Relaxed structures from a DFT study of an O vacancy near the interface of amorphous Al2O3 on amorphous InGa3Zn2O8

They can include metastable forms and reference structures, such as a clean host or a free molecule. Learned potentials proposed many of the starting structures, and made any amorphous part.

A periodic cell (Al52Ga30In10O157Zn20, charge +2), relaxed in r2SCAN:
269
Lattice="11 0 0 0 11 0 0 0 25.3497" pbc="T T T"
O 7.861 9.37 0.206
Ga 8.317 3.952 0.3
O 0.289 9.918 0.297
In 2.521 3.898 0.439
O 5.571 7.2 0.643
Zn 7.512 0.305 0.655
Zn 3.605 0.667 0.701
Ga 9.581 9.103 0.932
Ga 5.532 5.25 0.955
Ga 3.446 7.353 1.022
O 8.947 5.513 1.126
O 5.823 3.207 1.192
O 3.678 5.472 1.155
O 1.524 7.741 1.202
In 10.994 6.212 1.269
O 8.972 2.854 1.632
O 3.003 2.286 1.682
Zn 10.921 2.886 1.724
O 3.296 10.086 1.741
O 0.359 1.008 1.784
Zn 1.441 9.696 1.926
O 8.975 10.558 2.127
O 6.267 0.364 2.173
O 0.782 4.482 2.331
O 9.862 7.805 2.328
Ga 6.033 2.106 2.617
O 5.999 5.535 2.793
Zn 8.292 6.405 2.769
O 3.942 7.81 2.805
O 7.247 8.005 3.089
Ga 10.271 0.381 3.162
Zn 8.696 3.649 3.335
Ga 5.624 7.298 3.403
Ga 2.819 2.016 3.467
Ga 3.857 9.864 3.469
In 7.281 10.024 3.457
O 0.366 9.839 3.612
O 4.642 2.565 3.859
Zn 4.766 4.599 3.909
O 0.937 6.734 3.878
O 7.249 2.449 3.977
Ga 10.69 8.082 3.971
O 2.863 0.345 4.141
Ga 1.26 4.828 4.085
O 9.979 1.876 4.27
O 8.713 5.248 4.311
Zn 2.78 7.149 4.343
O 5.426 9.759 4.415
O 1.739 2.958 4.578
O 3.099 5.226 4.689
O 8.649 10.684 4.932
O 2.962 8.916 5.069
Zn 1.597 10.336 5.133
Ga 8.302 1.52 5.241
O 5.178 7.223 5.227
Ga 5.507 2.47 5.548
O 5.901 4.289 5.634
O 10.014 8.007 5.649
Zn 10.719 2.905 5.838
O 0.512 4.711 5.833
Ga 4.628 8.86 6.012
O 6.651 1.162 6.158
In 7.81 5.003 6.223
O 8.764 2.88 6.512
In 2.443 3.886 6.53
Zn 4.8 5.852 6.468
Zn 10.728 6.332 6.595
O 4.048 2.451 6.713
In 9.092 9.565 6.696
O 0.551 10.309 6.704
O 4.546 10.442 7.042
O 7.072 9.149 7.248
O 0.964 2.442 7.414
Ga 6.33 10.817 7.43
O 9.164 5.781 7.515
O 1.288 7.083 7.489
Zn 1.574 0.59 7.708
O 6.303 6.003 7.722
O 3.597 5.12 7.784
Ga 0.825 8.775 7.797
O 4.211 8.043 7.862
O 8.806 0.255 8.07
Ga 4.45 1.917 8.413
In 8.033 2.223 8.486
O 10.082 8.908 8.532
O 6.121 1.177 8.736
Zn 2.829 6.724 8.693
Ga 3.866 9.785 8.727
In 6.173 7.831 8.83
O 3.138 0.762 8.898
O 2.024 9.532 8.924
Ga 5.495 4.838 9.024
Ga 0.363 2.699 9.165
O 7.16 3.991 9.16
Zn 8.812 5.104 9.267
O 9.669 3.218 9.546
O 4.512 3.295 9.633
O 0.217 0.867 9.733
O 5.489 9.728 9.695
O 1.575 3.939 9.807
Ga 9.577 10.892 9.76
Ga 9.487 7.906 9.962
O 4.98 6.276 10.117
O 7.746 7.368 10.101
Zn 1.875 0.032 10.35
O 10.069 6.229 10.386
Zn 6.296 0.288 10.614
O 8.221 0.989 10.576
O 2.14 6.9 10.633
Ga 3.065 3.313 10.734
O 9.788 9.471 11.029
In 0.75 5.38 11.184
O 3.003 9.835 11.323
O 2.447 1.746 11.493
In 9.185 2.573 11.644
Zn 7.798 6.279 11.756
Ga 4.411 6.274 11.862
Ga 2.22 8.303 11.866
O 3.503 4.583 12.023
O 5.324 1.144 12.12
O 0.033 3.506 12.134
O 8.251 4.445 12.113
Zn 3.675 0.22 12.498
Ga 1.059 1.591 12.759
O 6.03 6.574 12.804
O 10.29 1.067 12.861
Ga 9.847 9.089 12.862
O 3.506 7.503 12.98
O 8.477 7.812 12.989
O 0.645 8.348 12.981
O 0.775 5.659 13.304
Ga 6.144 2.083 13.432
O 1.964 0.107 13.498
O 8.01 2.187 13.616
Ga 6.758 8.166 13.633
Zn 3.436 3.891 13.746
O 6.005 3.903 13.805
Al 7.98 4.087 13.808
O 6.484 9.946 13.794
Al 0.238 4.095 13.884
O 1.567 2.852 14.009
Al 0.759 7.104 14.266
O 9.696 9.979 14.473
Ga 9.469 0.908 14.583
O 9.618 4.085 14.617
O 7.636 5.62 14.721
Al 5.845 5.507 14.78
O 4.06 5.659 14.823
Al 3.725 7.493 14.836
O 5.543 1.48 15.13
O 3.398 9.31 15.093
Al 2.034 10.497 15.119
O 5.83 7.441 15.227
Al 6.438 10.899 15.249
O 10.379 7.3 15.316
O 2.082 6.895 15.362
O 3.305 3.459 15.646
Al 8.861 6.469 15.659
O 10.615 1.935 15.81
Al 1.542 2.527 15.847
O 0.86 4.319 15.823
O 8.058 0.357 15.857
Al 2.54 5.202 15.9
Al 9.995 8.981 15.997
O 0.722 9.681 16.042
O 2.353 0.964 16.055
O 8.27 8.11 16.14
Al 4.874 2.836 16.216
Al 9.866 3.571 16.369
O 5.881 4.346 16.448
O 5.748 9.842 16.476
Al 6.602 8.296 16.695
Al 4.084 9.372 16.734
O 8.169 2.835 16.828
O 8.891 5.257 16.968
O 4.102 7.666 17.052
Al 8.039 1.195 17.421
Al 7.378 4.3 17.37
O 2.575 5.342 17.641
O 4.422 2.049 17.693
O 2.979 10.232 17.678
O 1.615 2.601 17.774
Al 1.233 9.657 17.764
Al 2.789 1.076 17.912
O 10.392 3.507 18.149
O 10.221 9.118 18.068
Al 2.901 7.006 18.157
O 6.606 0.643 18.274
O 1.458 8.003 18.273
O 9.453 0.858 18.422
Al 1.177 4.399 18.36
O 6.876 8.511 18.417
Al 0.015 1.84 18.526
O 0.065 5.802 18.502
O 0.957 0.223 18.58
Al 9.417 5.141 18.981
Al 10.815 7.481 19.005
O 7.606 4.588 19.07
Al 5.215 1.595 19.238
O 9.017 6.948 19.334
Al 6.426 10.127 19.317
Al 9.578 10.312 19.304
O 3.463 0.962 19.659
Al 7.406 7.423 19.739
O 4.827 9.312 19.686
O 3.471 6.795 19.794
O 5.985 6.356 19.952
O 1.857 4.312 20.088
O 8.05 10.101 20.126
O 0.543 1.918 20.237
O 6.069 2.84 20.206
Al 1.085 0.166 20.469
Al 6.261 4.639 20.454
O 5.754 0.412 20.555
Al 4.892 7.727 20.554
O 2.204 9.751 20.598
O 9.9 4.724 20.655
O 0.309 7.482 20.707
Al 3.881 10.492 20.67
O 10.525 10.34 20.76
Al 3 5.474 20.85
O 6.745 8.275 21.238
Al 1.365 3.037 21.257
O 4.435 4.564 21.339
Al 6.692 1.688 21.57
Al 0.158 5.817 21.571
Al 1.833 8.169 21.56
Al 7.748 9.612 21.842
O 3.746 8.21 21.88
O 8.371 2.365 21.978
O 7.291 4.912 21.977
O 1.912 6.262 21.994
Al 8.965 4.237 22.094
O 2.76 2.473 22.247
O 1.093 0.442 22.257
O 0.471 3.982 22.415
O 3.984 10.95 22.474
Al 10.722 10.23 22.608
O 7.033 0.044 22.679
Al 4.229 3.391 22.656
O 9.204 9.092 22.718
O 9.855 5.994 22.802
O 5.709 2.44 22.862
Al 2.562 0.85 23.047
O 0.92 8.871 23.045
O 5.078 6.346 23.334
Al 6.664 5.765 23.411
Al 4.277 7.849 23.499
Al 5.434 10.8 23.517
Al 8.829 1.8 23.61
Al 9.336 7.485 23.55
O 10.091 0.575 23.915
O 9.334 3.63 23.953
O 7.654 7.125 23.996
O 5.516 9.089 23.989
Al 0.11 3.998 24.103
O 4.109 3.477 24.426
O 2.966 8.026 24.644
O 2.171 0.571 24.705
Al 5.76 2.574 24.765
O 6.714 4.61 24.812
Al 1.137 8.416 24.795
O 5.192 0.827 24.924
O 7.581 1.919 24.863
O 0.973 5.206 25.01
O 10.35 7.727 24.985
Al 6.663 8.198 25.036
O 0.593 2.632 25.117
Al 0.479 0.773 25.277

A periodic cell (Al52Ga30In10O157Zn20, charge +2), relaxed in HSE06:
269
Lattice="11 0 0 0 11 0 0 0 25.3497" pbc="T T T"
O 7.85 9.354 0.194
Ga 8.317 3.971 0.276
O 0.276 9.906 0.278
In 2.534 3.886 0.401
Zn 7.474 0.283 0.637
O 5.561 7.192 0.596
Zn 3.584 0.659 0.685
Ga 5.528 5.254 0.941
Ga 9.569 9.094 0.916
Ga 3.446 7.338 0.997
O 3.675 5.462 1.106
O 8.938 5.526 1.098
O 5.816 3.198 1.175
In 10.979 6.209 1.238
O 1.517 7.724 1.173
O 8.973 2.872 1.596
O 0.334 1.005 1.746
O 2.975 2.289 1.668
Zn 10.924 2.888 1.666
O 3.276 10.094 1.752
Zn 1.428 9.675 1.903
O 8.961 10.538 2.122
O 6.268 0.362 2.184
O 0.723 4.497 2.324
O 9.858 7.802 2.307
Ga 6.029 2.108 2.605
Zn 8.276 6.399 2.749
O 5.972 5.547 2.776
O 3.941 7.797 2.776
Ga 10.26 0.385 3.123
O 7.233 7.995 3.091
Zn 8.699 3.617 3.318
Ga 5.609 7.305 3.424
In 7.272 10.007 3.446
Ga 2.814 2.016 3.457
Ga 3.848 9.865 3.469
O 0.349 9.847 3.592
O 4.635 2.569 3.841
Zn 4.754 4.608 3.906
O 0.91 6.749 3.887
O 7.238 2.446 3.964
Ga 10.666 8.093 3.956
O 2.874 0.351 4.145
Ga 1.226 4.833 4.06
O 9.947 1.848 4.261
O 8.683 5.227 4.282
Zn 2.767 7.136 4.299
O 5.418 9.692 4.392
O 1.717 2.95 4.554
O 3.062 5.213 4.626
O 8.592 10.668 4.945
O 2.954 8.902 5.04
Zn 1.589 10.319 5.105
Ga 8.266 1.5 5.23
O 5.146 7.179 5.241
Ga 5.476 2.467 5.535
O 5.889 4.281 5.635
O 9.978 8.033 5.629
Zn 10.689 2.891 5.83
O 0.466 4.701 5.79
Ga 4.601 8.821 6.004
O 6.604 1.146 6.124
In 7.805 4.96 6.177
O 8.726 2.856 6.507
In 2.4 3.878 6.477
Zn 4.787 5.816 6.53
Zn 10.7 6.341 6.556
O 4.026 2.458 6.699
In 9.056 9.561 6.699
O 0.577 10.324 6.699
O 4.527 10.407 7.022
O 7.059 9.153 7.276
O 0.949 2.453 7.407
Ga 6.297 10.815 7.408
O 9.128 5.756 7.465
O 1.205 7.12 7.501
Zn 1.583 0.612 7.698
O 3.45 5.136 7.714
O 6.279 5.95 7.785
Ga 0.8 8.816 7.811
O 4.207 8.019 7.87
O 8.818 0.262 8.061
Ga 4.446 1.939 8.395
In 8.053 2.205 8.501
O 10.057 8.945 8.548
O 6.116 1.186 8.708
Zn 2.752 6.708 8.659
Ga 3.865 9.769 8.709
In 6.159 7.821 8.842
O 3.15 0.77 8.883
O 2.034 9.529 8.928
Ga 5.607 4.824 9.15
Ga 0.384 2.686 9.17
Zn 8.87 5.087 9.232
O 7.225 3.956 9.255
O 9.697 3.2 9.544
O 4.507 3.328 9.602
O 0.238 0.852 9.716
O 5.478 9.73 9.681
Ga 9.595 10.883 9.745
O 1.571 3.925 9.842
Ga 9.472 7.916 9.971
O 7.738 7.371 10.107
O 5.031 6.257 10.184
Zn 1.908 0.033 10.346
O 10.076 6.239 10.363
Zn 6.301 0.295 10.597
O 8.242 0.992 10.563
O 2.127 6.88 10.642
Ga 3.076 3.317 10.738
O 9.78 9.47 11.04
In 0.73 5.375 11.19
O 2.99 9.818 11.35
O 2.458 1.746 11.5
In 9.191 2.578 11.646
Zn 7.793 6.277 11.772
Ga 4.422 6.254 11.909
Ga 2.224 8.277 11.873
O 3.54 4.558 12.037
O 5.345 1.133 12.13
O 0.025 3.512 12.143
O 8.264 4.443 12.131
Zn 3.693 0.195 12.508
Ga 1.077 1.582 12.774
O 10.306 1.082 12.869
O 6.031 6.555 12.862
Ga 9.85 9.075 12.868
O 3.502 7.482 12.999
O 8.471 7.813 12.995
O 0.643 8.328 12.982
O 0.776 5.646 13.305
Ga 6.16 2.075 13.441
O 1.984 0.114 13.521
O 8.024 2.179 13.616
Ga 6.766 8.156 13.669
Zn 3.417 3.886 13.761
O 6.03 3.893 13.815
Al 7.988 4.079 13.821
O 6.48 9.931 13.822
Al 0.234 4.086 13.888
O 1.569 2.854 14.015
Al 0.761 7.087 14.265
O 9.706 9.978 14.472
Ga 9.474 0.909 14.582
O 9.623 4.083 14.632
O 7.648 5.611 14.74
Al 5.856 5.508 14.77
O 4.069 5.649 14.839
Al 3.716 7.476 14.868
O 5.547 1.474 15.132
O 3.401 9.3 15.096
Al 2.044 10.491 15.134
O 10.382 7.292 15.311
O 5.852 7.431 15.259
Al 6.438 10.895 15.265
O 2.075 6.869 15.364
O 3.307 3.452 15.659
Al 8.872 6.459 15.672
O 10.618 1.931 15.809
O 0.864 4.308 15.833
O 8.06 0.358 15.854
Al 1.54 2.523 15.857
Al 2.543 5.187 15.914
Al 10.008 8.973 15.989
O 0.728 9.669 16.043
O 2.351 0.961 16.063
O 8.291 8.108 16.145
Al 4.878 2.83 16.222
Al 9.874 3.561 16.377
O 5.888 4.327 16.454
O 5.748 9.833 16.488
Al 6.627 8.3 16.695
Al 4.086 9.356 16.737
O 8.181 2.829 16.837
O 8.897 5.249 16.979
O 4.066 7.648 17.027
Al 8.047 1.188 17.421
Al 7.384 4.291 17.368
O 4.427 2.032 17.691
O 2.565 5.332 17.651
O 2.974 10.221 17.667
O 1.617 2.59 17.779
Al 1.232 9.646 17.765
Al 2.793 1.065 17.91
O 10.228 9.11 18.065
O 10.402 3.499 18.151
Al 2.889 6.996 18.157
O 6.615 0.632 18.273
O 1.452 7.994 18.279
O 9.462 0.85 18.414
Al 1.166 4.39 18.361
O 6.87 8.493 18.415
Al 0.023 1.83 18.522
O 0.059 5.796 18.506
O 0.958 0.212 18.578
Al 9.411 5.141 18.98
Al 10.811 7.473 19.007
O 7.601 4.587 19.066
Al 5.221 1.577 19.232
O 9.014 6.945 19.332
Al 6.429 10.113 19.317
Al 9.587 10.307 19.293
O 3.473 0.944 19.649
Al 7.403 7.414 19.737
O 4.827 9.302 19.676
O 3.479 6.783 19.786
O 5.987 6.348 19.964
O 1.853 4.307 20.085
O 8.058 10.092 20.109
O 0.549 1.906 20.231
O 6.07 2.828 20.199
Al 1.082 0.155 20.463
O 5.762 0.399 20.547
Al 6.262 4.627 20.45
Al 4.894 7.72 20.55
O 2.198 9.742 20.59
O 9.893 4.717 20.65
O 0.305 7.471 20.705
Al 3.876 10.474 20.658
Al 3.002 5.466 20.842
O 10.524 10.332 20.752
Al 1.365 3.03 21.246
O 6.745 8.282 21.218
O 4.429 4.544 21.33
Al 1.828 8.159 21.55
Al 6.696 1.678 21.558
Al 0.158 5.803 21.559
Al 7.752 9.61 21.824
O 3.74 8.211 21.865
O 8.368 2.36 21.97
O 7.288 4.898 21.973
O 1.912 6.256 21.978
Al 8.962 4.231 22.087
O 1.088 0.428 22.247
O 2.753 2.458 22.235
O 0.471 3.977 22.398
O 3.981 10.946 22.457
Al 4.23 3.363 22.634
Al 10.72 10.219 22.595
O 7.039 0.038 22.664
O 9.202 9.084 22.701
O 5.703 2.411 22.849
O 9.857 5.982 22.793
Al 2.556 0.834 23.03
O 0.915 8.861 23.032
O 5.082 6.36 23.29
Al 6.656 5.762 23.396
Al 9.336 7.477 23.529
Al 4.276 7.854 23.483
Al 5.435 10.806 23.493
Al 8.819 1.79 23.598
O 10.083 0.566 23.895
O 9.33 3.621 23.939
O 7.654 7.121 23.968
O 5.515 9.094 23.965
Al 0.107 3.985 24.082
O 4.109 3.456 24.4
O 2.965 8.026 24.629
O 2.162 0.553 24.684
O 7.572 1.901 24.845
Al 5.758 2.557 24.753
O 6.707 4.614 24.802
Al 1.131 8.409 24.779
O 5.188 0.811 24.916
O 0.968 5.174 25.007
O 10.346 7.721 24.963
Al 6.657 8.19 25.002
O 0.596 2.615 25.079
Al 0.469 0.76 25.247

A periodic cell (Al52Ga30In10O157Zn20, charge +1, net moment 1 μB), relaxed in HSE06:
269
Lattice="11 0 0 0 11 0 0 0 25.3497" pbc="T T T"
O 7.875 9.36 0.204
Ga 8.349 3.975 0.279
O 0.299 9.918 0.279
In 2.548 3.895 0.391
Zn 7.505 0.288 0.635
O 5.602 7.198 0.636
Zn 3.601 0.688 0.687
Ga 5.548 5.251 0.929
Ga 9.594 9.1 0.927
Ga 3.454 7.34 0.991
O 3.695 5.469 1.102
O 8.965 5.53 1.111
O 5.822 3.195 1.175
O 1.533 7.735 1.179
In 0.003 6.214 1.257
O 9.001 2.883 1.603
O 0.357 1.014 1.749
O 2.991 2.315 1.674
Zn 10.953 2.9 1.681
O 3.292 10.123 1.748
Zn 1.447 9.699 1.905
O 8.991 10.548 2.129
O 6.295 0.364 2.173
O 9.886 7.81 2.325
O 0.746 4.507 2.352
Ga 6.058 2.106 2.603
O 3.954 7.818 2.749
O 5.996 5.536 2.761
Zn 8.312 6.417 2.767
Ga 10.287 0.397 3.135
O 7.254 8.015 3.068
Zn 8.718 3.643 3.322
Ga 5.629 7.306 3.341
Ga 2.836 2.038 3.459
Ga 3.863 9.902 3.461
In 7.298 10.022 3.452
O 0.377 9.857 3.598
O 4.665 2.558 3.846
O 7.281 2.442 3.942
Zn 4.784 4.594 3.891
O 0.953 6.756 3.888
Ga 10.708 8.101 3.969
O 2.872 0.375 4.138
Ga 1.272 4.846 4.084
O 9.994 1.861 4.274
O 8.693 5.245 4.298
Zn 2.809 7.158 4.286
O 5.436 9.766 4.383
O 1.768 2.979 4.573
O 3.114 5.235 4.658
O 8.625 10.682 4.947
O 2.973 8.935 5.007
Zn 1.609 10.349 5.124
Ga 8.3 1.518 5.223
O 5.161 7.232 5.157
Ga 5.482 2.469 5.556
O 5.903 4.276 5.607
O 10.017 8.031 5.636
O 0.525 4.717 5.82
Zn 10.689 2.934 5.873
Ga 4.625 8.863 5.966
O 6.641 1.176 6.135
In 7.797 4.998 6.202
Zn 4.795 5.867 6.409
O 8.748 2.867 6.497
In 2.434 3.869 6.518
Zn 10.741 6.349 6.593
O 4.046 2.457 6.73
In 9.096 9.576 6.706
O 0.584 10.305 6.706
O 4.534 10.453 6.988
O 7.077 9.181 7.234
Ga 6.302 10.829 7.394
O 0.945 2.492 7.452
O 9.175 5.734 7.468
O 1.306 7.083 7.495
O 3.613 5.099 7.731
O 6.296 6.018 7.657
Zn 1.483 0.621 7.772
O 4.213 8.058 7.772
Ga 0.845 8.774 7.805
O 8.833 0.266 8.091
Ga 4.428 1.929 8.44
In 8.021 2.226 8.477
O 10.095 8.872 8.489
O 6.107 1.176 8.712
Zn 2.867 6.715 8.691
Ga 3.852 9.793 8.657
In 6.158 7.832 8.778
O 3.131 0.749 8.884
Ga 5.43 4.84 8.941
O 2.036 9.524 8.937
O 7.103 3.996 9.07
Ga 0.345 2.75 9.22
Zn 8.758 5.135 9.232
O 9.624 3.223 9.533
O 4.466 3.306 9.646
O 5.459 9.712 9.636
O 0.239 0.883 9.703
Ga 9.577 10.946 9.793
O 1.582 3.961 9.856
Ga 9.471 7.921 9.927
O 4.839 6.305 9.961
O 7.754 7.321 9.982
Zn 1.915 0.067 10.37
O 10.032 6.246 10.382
Zn 6.269 0.26 10.58
O 8.2 1.01 10.58
O 2.096 6.926 10.635
Ga 3.064 3.354 10.824
O 9.766 9.483 11.001
In 0.717 5.425 11.172
O 2.957 9.828 11.37
O 2.425 1.772 11.548
In 9.111 2.597 11.671
Zn 7.811 6.309 11.748
Ga 4.415 6.368 11.757
Ga 2.178 8.297 11.892
O 10.929 3.566 12.021
O 3.558 4.662 12.041
O 5.321 1.044 12.109
O 8.148 4.442 12.171
O 6.049 6.908 12.427
Zn 3.67 0.174 12.551
O 10.291 1.1 12.85
Ga 1.073 1.562 12.845
Ga 9.837 9.093 12.85
O 3.47 7.469 12.972
O 8.476 7.84 12.979
O 0.616 8.33 12.996
O 0.651 5.651 13.293
Ga 6.184 1.855 13.473
Ga 6.72 8.25 13.542
O 1.972 0.094 13.555
O 8.03 2.128 13.656
Al 0.063 4.075 13.733
O 5.966 3.66 13.81
Zn 4.073 4.121 13.775
O 6.539 10.038 13.82
Al 7.807 4.082 13.863
O 1.307 2.875 14.08
Al 0.71 7.068 14.275
O 9.701 10.005 14.444
Ga 9.447 0.933 14.59
O 9.537 4.118 14.635
O 7.477 5.62 14.796
Al 3.729 7.5 14.79
O 4.186 5.708 15.007
O 5.75 7.618 15.098
O 3.372 9.29 15.112
O 5.54 1.368 15.192
Al 2.016 10.48 15.177
O 2.091 6.812 15.287
O 10.332 7.279 15.32
Al 6.479 10.829 15.363
O 3.309 3.447 15.537
Al 5.862 5.794 15.577
Al 8.789 6.467 15.7
O 8.093 0.329 15.923
O 10.549 1.929 15.866
Al 1.457 2.524 15.855
Al 2.545 5.141 15.893
Al 9.953 8.979 15.948
O 2.3 0.972 16.066
O 0.843 4.298 16.094
O 8.264 8.15 16.139
O 0.681 9.654 16.057
Al 4.825 2.746 16.203
Al 9.864 3.591 16.397
O 5.843 4.231 16.596
O 5.763 9.783 16.565
Al 4.09 9.343 16.743
Al 6.594 8.181 16.786
O 8.16 2.843 16.869
O 8.915 5.235 16.99
O 4.128 7.644 17.075
Al 7.394 4.305 17.448
Al 8.061 1.206 17.457
O 2.633 5.328 17.634
O 2.943 10.205 17.641
O 4.372 1.993 17.693
O 1.599 2.554 17.808
Al 1.191 9.623 17.781
Al 2.749 1.044 17.919
O 10.248 9.102 18.137
O 10.368 3.493 18.205
Al 1.162 4.39 18.232
Al 2.914 6.983 18.157
O 6.613 0.662 18.299
O 1.47 7.973 18.273
O 9.46 0.853 18.467
O 0.079 5.793 18.517
O 6.948 8.556 18.483
O 0.954 0.197 18.604
Al 0.014 1.837 18.56
Al 9.454 5.113 19.011
Al 10.822 7.464 19.021
O 7.644 4.565 19.141
Al 5.196 1.575 19.232
Al 6.452 10.133 19.332
Al 9.592 10.308 19.335
O 9.038 6.918 19.369
O 3.451 0.923 19.667
O 4.848 9.308 19.692
O 3.493 6.793 19.793
Al 7.43 7.409 19.752
O 1.867 4.31 20.046
O 6.005 6.351 19.976
O 6.044 2.833 20.206
O 8.065 10.157 20.172
O 0.554 1.891 20.269
Al 1.103 0.145 20.479
Al 6.272 4.63 20.464
Al 4.911 7.721 20.545
O 5.746 0.409 20.566
O 2.216 9.724 20.61
O 9.925 4.706 20.69
O 0.325 7.461 20.72
Al 3.889 10.468 20.673
Al 3.005 5.458 20.816
O 10.545 10.322 20.784
Al 1.396 3.048 21.218
O 4.442 4.566 21.344
O 6.779 8.269 21.251
Al 6.691 1.679 21.555
Al 0.188 5.794 21.573
Al 1.85 8.144 21.553
O 3.773 8.203 21.876
Al 7.765 9.612 21.852
O 8.366 2.362 21.973
O 7.296 4.903 21.993
O 1.944 6.253 21.982
Al 8.96 4.222 22.091
O 2.779 2.456 22.222
O 1.113 0.405 22.27
O 0.542 3.989 22.411
O 3.993 10.936 22.479
Al 4.243 3.372 22.633
Al 10.742 10.209 22.608
O 7.047 0.042 22.688
O 9.219 9.088 22.732
O 9.897 5.98 22.826
O 5.719 2.424 22.857
Al 2.576 0.845 23.034
O 0.93 8.842 23.044
Al 6.678 5.769 23.412
O 5.098 6.354 23.363
Al 9.364 7.478 23.544
Al 4.298 7.856 23.492
Al 5.447 10.802 23.508
Al 8.828 1.788 23.595
O 10.098 0.576 23.906
O 9.351 3.62 23.931
O 7.681 7.12 23.988
O 5.535 9.093 23.988
Al 0.126 4.007 24.077
O 4.124 3.463 24.402
O 2.985 8.035 24.636
O 2.18 0.586 24.693
Al 5.776 2.56 24.753
O 6.736 4.614 24.813
Al 1.147 8.412 24.788
O 5.205 0.819 24.921
O 7.592 1.911 24.852
O 0.984 5.189 25.02
O 10.362 7.728 24.987
Al 6.683 8.191 25.019
O 0.608 2.638 25.089
Al 0.484 0.778 25.247
